Relaxed structures from a DFT study of interstitial H near the interface of HfO2/SiO2 on Si(001)

They can include metastable forms and reference structures, such as a clean host or a free molecule. Learned potentials proposed many of the starting structures, and made any amorphous part.

A periodic cell (H9Hf66O260Si244, charge -1), relaxed in HSE06:
579
Lattice="10.8885 10.8885 0 -10.8885 10.8885 0 1.0762 -0.3654 37.9438" pbc="T T T"
O -8.022 13.615 0.145
O 2.867 13.615 0.145
O -2.554 8.112 0.198
O -2.554 19 0.2
Si -1.413 9.267 0.261
Si -6.846 14.739 0.288
Si 4.043 14.74 0.286
Si -1.413 20.155 0.262
Si 1.609 1.729 0.421
Si 2.019 7.055 0.373
Si -6.772 9.391 0.42
Si 4.119 9.389 0.424
Si 1.61 12.618 0.422
Si 2.018 17.945 0.371
Si -3.673 6.975 0.495
Si -3.673 17.864 0.497
Si -1.697 3.573 0.614
Si -3.371 12.686 0.58
Si 7.518 12.684 0.578
Si -1.699 14.463 0.618
Si 0.257 8.151 1.543
Si 0.257 19.039 1.543
Si -8.046 10.944 1.618
Si 2.844 10.944 1.619
Si 3.039 5.463 1.715
Si -5.241 8.198 1.74
Si 5.648 8.196 1.745
Si -2.393 10.905 1.712
Si 8.496 10.905 1.712
Si -5.205 13.672 1.66
Si 5.685 13.671 1.657
Si 3.038 16.353 1.712
Si -2.563 5.388 1.793
Si -2.565 16.277 1.799
Si 0.115 2.766 1.852
Si 0.115 13.655 1.853
Si -1.088 6.796 2.99
Si -9.348 9.538 2.992
Si 1.542 9.537 2.993
Si -3.844 9.574 3.042
Si 7.047 9.574 3.044
Si -6.606 12.27 2.976
Si 4.286 12.27 2.974
Si -1.088 17.687 2.991
Si -3.948 4.111 3.149
Si 1.572 4.162 3.064
Si -6.535 6.806 3.116
Si 4.355 6.803 3.122
Si 1.573 15.052 3.063
Si -1.091 1.295 3.185
Si -1.092 12.184 3.186
Si -3.952 15.001 3.155
Si -2.525 2.712 4.427
Si 0.226 5.493 4.434
Si -7.964 8.196 4.376
Si -2.472 8.166 4.36
Si 2.925 8.194 4.378
Si -5.246 10.92 4.378
Si 5.644 10.92 4.378
Si -7.948 13.632 4.373
Si -2.527 13.601 4.429
Si 2.943 13.634 4.367
Si 0.227 16.383 4.434
Si -2.469 19.057 4.364
Si -5.231 5.473 4.519
Si -10.618 10.841 4.487
Si 0.271 10.84 4.486
Si -5.233 16.36 4.531
Si -1.143 4.094 5.764
Si 4.263 4.086 5.795
Si -3.822 6.838 5.79
Si 1.581 6.849 5.771
Si -6.593 9.549 5.752
Si -1.14 9.5 5.779
Si 4.299 9.548 5.751
Si -9.271 12.264 5.78
Si -3.895 12.258 5.77
Si 1.621 12.266 5.773
Si 6.997 12.258 5.77
Si -1.144 14.986 5.762
Si 4.271 14.978 5.785
Si -3.818 17.729 5.795
Si 1.582 17.742 5.77
Si -1.137 20.392 5.785
Si 0.227 2.732 7.124
Si -2.488 5.452 7.149
Si 2.923 5.478 7.126
Si -5.216 8.195 7.123
Si 0.216 8.165 7.15
Si 5.675 8.197 7.127
Si -2.512 10.889 7.096
Si 2.965 10.915 7.145
Si 8.379 10.893 7.102
Si -5.239 13.624 7.13
Si 0.229 13.622 7.115
Si 5.652 13.628 7.124
Si 2.932 16.369 7.115
Si -7.924 10.913 7.153
Si -2.483 16.343 7.154
Si 0.221 19.055 7.155
Si -1.157 1.366 8.468
Si -3.875 4.085 8.489
Si 1.576 4.119 8.479
Si -6.583 6.819 8.48
Si -1.14 6.813 8.516
Si 4.309 6.814 8.479
Si -9.306 9.538 8.492
Si 1.581 9.538 8.478
Si -3.85 9.551 8.482
Si 7.043 9.555 8.486
Si -6.564 12.276 8.515
Si -1.158 12.254 8.452
Si 4.329 12.28 8.504
Si -3.878 14.978 8.486
Si 1.586 15.012 8.461
Si -1.13 17.704 8.522
Si -2.526 2.71 9.85
Si 2.974 2.799 9.835
Si -5.229 5.453 9.847
Si 2.96 8.191 9.833
Si -5.178 10.916 9.849
Si 0.18 10.875 9.81
Si 5.708 10.927 9.845
Si 11.072 10.877 9.828
Si -2.522 13.598 9.828
Si 2.965 13.681 9.819
Si 0.215 5.452 9.859
Si 5.661 5.453 9.854
Si -7.926 8.19 9.852
Si -2.512 8.185 9.861
Si 8.378 8.185 9.864
Si 0.241 16.337 9.852
Si 1.58 1.393 11.067
Si 1.573 12.275 11.053
Si -1.167 14.979 11.144
Si -1.184 4.093 11.18
Si -3.891 6.825 11.204
Si 1.591 6.825 11.182
Si 7.006 6.826 11.204
Si -6.521 9.549 11.184
Si -1.174 9.547 11.247
Si 4.37 9.546 11.16
Si 1.591 17.719 11.209
Si 4.333 4.118 11.276
Si 9.715 9.543 11.257
Si 7.042 12.242 11.28
Si -3.852 12.256 11.259
Si 4.327 15.001 11.254
Si 0.2 2.678 12.428
Si -7.893 10.997 12.399
Si 2.981 10.978 12.372
Si 0.181 13.547 12.409
Si 0.233 8.18 12.549
Si -2.493 16.351 12.512
Si -2.536 5.472 12.553
Si 2.973 5.553 12.583
Si -5.2 8.189 12.618
Si 5.681 8.203 12.595
Si -5.161 13.638 12.644
Si 5.685 13.622 12.638
Si 2.973 16.411 12.59
Si 0.219 19.064 12.58
Si 8.336 10.838 12.702
Si -2.549 10.862 12.675
Si 1.567 4.069 13.698
Si -9.211 9.622 13.717
Si 1.679 9.612 13.714
Si 1.536 14.938 13.685
Si -1.143 6.825 13.908
Si -6.574 12.239 13.916
Si -1.096 12.219 13.911
Si 4.287 12.205 13.905
Si 9.799 12.225 13.9
Si -1.173 17.702 13.92
Si -3.867 4.132 13.998
Si -6.635 6.935 14.035
Si 4.268 6.951 13.996
Si -3.805 15.051 13.954
Si 6.999 9.449 14.141
Si -3.877 9.49 14.131
H 4.591 4.389 14.849
Si 0.059 5.187 15.047
Si 2.625 13.409 15.038
Si 0.049 16.073 15.044
Si 0.591 0.225 15.13
Si 2.681 2.571 15.065
Si 0.569 11.076 15.125
Si -2.156 13.881 15.146
Si -2.153 2.979 15.161
Si 5.633 5.541 15.239
Si -7.613 8.796 15.202
Si 3.29 8.779 15.177
Si -5.785 10.417 15.209
Si 5.101 10.402 15.203
Si -5.027 5.774 15.289
Si 8.111 7.713 15.444
Si -2.64 7.852 15.441
O 1.605 1.423 15.548
O -1.042 4.095 15.647
O 6.95 6.633 15.64
O 1.571 12.283 15.575
O -3.82 6.771 15.745
O -1.016 14.961 15.663
H 0.823 5.813 16.148
H 0.844 16.697 16.126
O 3.044 14.217 16.387
O 3.028 3.32 16.459
O 0.324 10.254 16.529
O -2.75 13.128 16.477
O 8.171 13.106 16.494
O 0.328 21.191 16.535
H -5.496 10.826 16.614
H 5.375 10.844 16.6
O 2.5 8.662 16.651
O 5.14 16.286 16.702
O 2.48 19.563 16.668
O 5.114 5.532 16.827
O -1.976 8.101 16.935
O -2.086 18.899 16.93
Si 1.298 9.37 17.495
Si 1.262 20.27 17.501
Si 2.577 14.279 17.93
O 6.458 14.42 17.914
O -4.447 14.454 17.919
Si 2.579 3.388 17.994
O -0.851 5.933 17.994
Si -3.058 13.633 17.978
Si 7.858 13.613 17.993
O -0.846 16.808 17.985
O 1.057 3.99 18.113
Si 5.288 4.684 18.148
O 1.058 14.872 18.069
Si 5.307 15.533 18.108
O 0.273 19.167 18.148
Si -1.091 7.524 18.174
O 0.344 8.264 18.195
Si -1.146 18.389 18.152
O -1.682 3.499 18.49
O -1.688 14.377 18.48
Si -0.399 4.512 18.646
O -8.242 12.789 18.604
O 2.664 12.803 18.559
O 3.814 15.111 18.607
Si -0.402 15.383 18.623
O 3.812 4.205 18.684
O -8.954 10.25 18.696
O 1.967 10.271 18.666
O -3.427 12.4 18.941
O 7.481 12.384 18.949
O -4.957 5.568 19.288
O 5.928 5.564 19.354
Si -8.854 11.637 19.526
Si 2.057 11.656 19.497
O -1.86 7.769 19.616
O -1.88 18.634 19.616
O 0.53 1.254 19.895
O 0.554 12.157 19.879
O -4.232 10.094 19.969
O 6.646 10.086 19.975
O -0.202 4.754 20.222
Si 7.511 11.445 20.246
Si -3.367 11.459 20.233
O -0.19 15.616 20.202
O 9.095 11.141 20.481
O -1.777 11.162 20.453
Si -4.527 5.195 20.803
Si -4.522 16.065 20.849
O -7.999 11.467 20.883
O 2.918 11.491 20.852
Si -0.503 11.928 21.049
Si -0.523 1.03 21.067
O -3.088 4.547 21.105
O -3.079 15.422 21.14
Si -1.697 7.995 21.214
Si -1.696 18.875 21.208
Hf -4.9 8.811 21.284
Hf 5.992 8.791 21.285
O 5.258 15.059 21.438
O -4.537 6.669 21.502
O 6.357 6.654 21.546
O -5.618 15.037 21.49
O -0.543 8.953 21.625
O -3.836 12.117 21.625
O 7.034 12.125 21.624
O -0.537 19.834 21.607
O 3.243 5.767 21.689
O 3.24 16.668 21.674
Hf -1.194 4.47 21.828
Hf -1.175 15.364 21.819
O -0.869 2.419 21.906
O -6.742 8.248 21.901
O 4.149 8.238 21.902
O -0.853 13.31 21.9
O -3.05 8.563 22.025
O 7.845 8.557 22.026
O -1.585 6.584 22.067
O -1.575 17.47 22.071
O 2.827 3.162 22.195
Si 3.871 4.375 22.219
O 1.553 7.718 22.158
O 2.83 14.057 22.173
Si 3.869 15.274 22.197
O 1.55 18.607 22.157
O 0.156 11.178 22.33
O 11.02 11.172 22.35
Si 3.01 7.198 22.383
Si 3.009 18.094 22.38
O -5.477 10.268 22.573
O 5.427 10.251 22.575
Hf -7.776 11.934 22.783
Hf 3.115 11.941 22.76
Hf 0.694 9.25 23.13
Hf 0.684 20.132 23.13
O 0.372 4.816 23.157
O 0.381 15.709 23.156
Hf -3.325 6.642 23.317
O -8.309 9.969 23.296
O 2.592 9.977 23.279
Hf -3.315 17.527 23.331
Hf 6.564 11.749 23.514
Hf -4.321 11.754 23.512
O -6.013 12.834 23.574
O 4.87 12.827 23.567
O 1.564 1.828 23.734
O 1.576 12.723 23.726
O -4.433 5.019 23.83
O -4.426 15.906 23.848
O 3.825 4.608 23.874
Hf -0.461 12.446 23.944
O 3.828 15.501 23.852
Hf -0.469 1.553 23.959
O -2.05 4.88 23.951
O -2.491 12.884 24.002
O 8.389 12.884 24.003
O -2.041 15.768 23.962
O 3.339 7.221 24.055
O -5.017 7.616 24.054
O 5.875 7.615 24.07
Hf -6.45 9.204 24.122
Hf 4.442 9.201 24.123
O 3.339 18.109 24.052
Hf 1.824 3.84 24.185
Hf 1.832 14.732 24.18
Hf -0.477 6.049 24.728
O 0.563 7.844 24.664
O -0.255 10.627 24.733
O 10.623 10.621 24.744
Hf -0.473 16.934 24.736
O 0.565 18.729 24.665
O -2.177 7.451 24.78
O -2.168 18.343 24.791
O -4.679 10.171 24.889
O 6.209 10.17 24.895
Hf 5.034 5.93 25.004
Hf -3.394 14.507 25.023
Hf 7.484 14.509 25.018
Hf 5.031 16.817 24.994
O -7.189 11.235 25.07
O 3.7 11.23 25.078
O 0.1 3.076 25.269
O 0.104 13.963 25.262
O 1.36 5.498 25.461
O -4.325 12.58 25.524
O 6.558 12.58 25.522
O 1.365 16.384 25.464
Hf -6.362 13.092 25.703
Hf 4.522 13.084 25.702
O 2.699 3.015 25.901
O 2.702 13.908 25.897
O 5.571 14.907 25.937
Hf 2.146 7.328 26.013
O -7.188 8.788 26.025
O 3.698 8.785 26.027
O -5.311 14.907 25.952
Hf 2.149 18.218 26.012
O -4.202 6.28 26.336
O 6.688 6.282 26.346
O 3.742 6.038 26.518
O -2.287 9.779 26.518
O 8.598 9.778 26.527
O 3.745 16.927 26.514
O -1.116 6.01 26.606
O -1.111 16.897 26.614
Hf -4.069 10.66 26.747
Hf -2.598 7.592 26.779
Hf 8.292 7.591 26.787
Hf -0.368 10.441 26.788
Hf 10.518 10.435 26.795
Hf 6.816 10.658 26.752
O 1.447 0.782 26.865
O -2.915 3.764 26.914
O 1.272 9.133 26.875
Hf -7.875 10.483 26.909
Hf 3.013 10.481 26.912
O 1.449 11.673 26.864
O -2.91 14.653 26.92
O 1.274 20.02 26.876
O -0.967 12.355 27.048
O 9.919 12.352 27.05
Hf 0.929 2.72 27.167
Hf 0.929 13.61 27.161
O -6.205 11.803 27.348
O 4.682 11.803 27.352
O -4.393 8.842 27.562
O 6.492 8.841 27.566
Hf -4.387 4.93 27.902
Hf -4.386 15.817 27.908
O -0.923 7.945 28.02
O -0.92 18.836 28.024
O 1.932 6.913 28.071
O 1.935 17.801 28.07
O -0.513 3.925 28.204
O -3.637 12.04 28.181
O 7.25 12.041 28.182
O -0.51 14.812 28.207
O 2.231 3.8 28.326
O 2.232 14.685 28.324
Hf -2.023 13.396 28.384
Hf 8.862 13.397 28.382
Hf 3.371 5.482 28.499
O -5.99 14.586 28.489
O 4.899 14.586 28.48
Hf 3.372 16.368 28.496
O -2.872 6.185 28.55
O -2.869 17.072 28.557
Hf -0.94 5.87 28.745
Hf -0.938 16.757 28.749
O -5.679 6.414 28.85
O 5.209 6.413 28.855
O -8.119 9.726 28.874
O 2.767 9.726 28.878
O -0.275 10.339 28.87
O 10.616 10.338 28.876
Hf 0.823 8.522 28.976
Hf 0.828 19.409 28.977
Hf -5.302 12.778 29.205
Hf 5.585 12.78 29.204
O 0.916 1.88 29.365
Hf -5.126 8.351 29.392
Hf 5.761 8.35 29.395
O 0.914 12.767 29.366
O -3.597 14.362 29.416
O 7.29 14.365 29.414
O -5.493 10.501 29.655
O 5.395 10.501 29.656
O -7.168 12.407 29.902
O 3.72 12.409 29.902
O 0.167 6.947 30.111
O 0.172 17.835 30.113
Hf 2.351 2.984 30.207
Hf 2.348 13.872 30.206
O -1.629 12.765 30.272
O 9.26 12.767 30.269
O 2.885 5.118 30.383
O -3.517 8.234 30.378
O 7.373 8.233 30.379
O 2.886 16.005 30.38
Hf -7.291 10.379 30.527
Hf 3.599 10.38 30.528
Hf -0.003 11.382 30.584
Hf 10.887 11.384 30.585
O -1.349 4.652 30.765
O -1.348 15.54 30.767
O -6.478 8.497 30.899
O 4.41 8.498 30.902
O 0.899 9.367 30.883
O 0.907 20.256 30.884
O -5.037 13.385 31.249
O 5.851 13.387 31.247
Hf -2.965 14.136 31.404
Hf 7.924 14.137 31.401
O 1.939 0.855 31.61
O 1.937 11.743 31.609
O 1.063 3.692 31.672
O 1.063 14.582 31.673
Si -3.175 8.419 31.944
Si 7.715 8.419 31.943
Si -0.306 4.501 31.978
Si -0.305 15.39 31.98
O 3.512 3.398 32.064
O -3.816 4.929 32.093
Hf 0.272 7.871 32.141
O 3.511 14.286 32.063
O -3.817 15.817 32.095
Hf 0.275 18.76 32.141
O -1.717 7.855 32.194
O -1.714 18.745 32.192
O 2.401 7.221 32.262
O -3.421 9.961 32.333
O 7.468 9.961 32.331
O -1.01 10.993 32.281
O 9.879 10.994 32.28
O 2.402 18.11 32.26
Hf 2.517 5.196 32.465
Si -6.062 13.491 32.517
Si 4.826 13.49 32.515
Hf 2.518 16.084 32.463
O 0.355 5.82 32.616
O -3.071 12.604 32.639
O 7.818 12.604 32.636
O 0.356 16.709 32.618
O -7.68 9.848 32.702
O 3.206 9.848 32.703
O -4.377 7.598 32.76
O 6.514 7.597 32.761
Si -2.475 11.146 32.935
Si 8.413 11.146 32.933
O -6.645 12.014 32.882
O 4.243 12.013 32.879
O 4.737 5.964 32.955
Hf -6.828 7.963 32.962
Hf 4.058 7.964 32.964
Si -8.152 11.368 32.998
Si 2.735 11.369 32.998
O 4.736 16.851 32.953
O -1.107 3.598 33.094
Si -4.505 5.949 33.102
Si 6.384 5.95 33.104
O -1.106 14.486 33.096
O 0.295 8.717 33.932
O -5.46 14.196 33.855
O 5.429 14.195 33.854
O 0.295 19.607 33.932
O 1.919 0.785 34.318
O 1.918 11.675 34.318
O 2.445 5.222 34.424
O 2.446 16.11 34.422
O -3.696 5.849 34.514
O -3.696 16.738 34.516
O -2.62 10.965 34.557
O 8.268 10.966 34.555
Si -0.896 3.441 34.752
O 3.42 7.636 34.819
Si -0.896 14.33 34.754
O 3.421 18.524 34.817
O 0.627 2.884 35.097
O 0.627 13.774 35.1
O -1.624 7.462 35.249
O -1.624 18.351 35.25
O 3.488 2.528 35.338
O -1.256 4.911 35.302
O -2.088 13.397 35.271
O 3.489 13.416 35.337
O 8.8 13.397 35.269
O -1.257 15.8 35.304
Si 2.45 6.472 35.444
Si -0.132 8.141 35.367
Si -5.776 13.678 35.384
Si 5.113 13.677 35.383
Si 2.451 17.361 35.442
Si -0.132 19.03 35.367
Si 1.959 1.949 35.457
Si -2.402 6.064 35.485
O -4.683 12.461 35.522
O 6.206 12.46 35.521
Si 1.959 12.838 35.458
Si -2.402 16.952 35.487
Si -3.071 12.136 35.572
Si 7.818 12.136 35.571
O 0.943 6.993 35.728
O 0.944 17.882 35.725
O -0.08 9.22 36.608
O -5.45 14.682 36.626
O 5.439 14.682 36.624
O -0.08 20.108 36.609
O 1.878 1.252 36.914
O 2.875 5.91 36.907
O 1.879 12.14 36.915
O 2.875 16.799 36.904
O -3.026 6.006 36.98
O -3.026 16.894 36.982
O -2.737 11.684 37.074
O 8.154 11.682 37.071
H -0.147 3.626 37.224
H -5.053 9.598 37.151
H 5.84 9.594 37.155
H -0.15 14.52 37.228
O -6.78 7.896 37.89
O 4.111 7.894 37.892
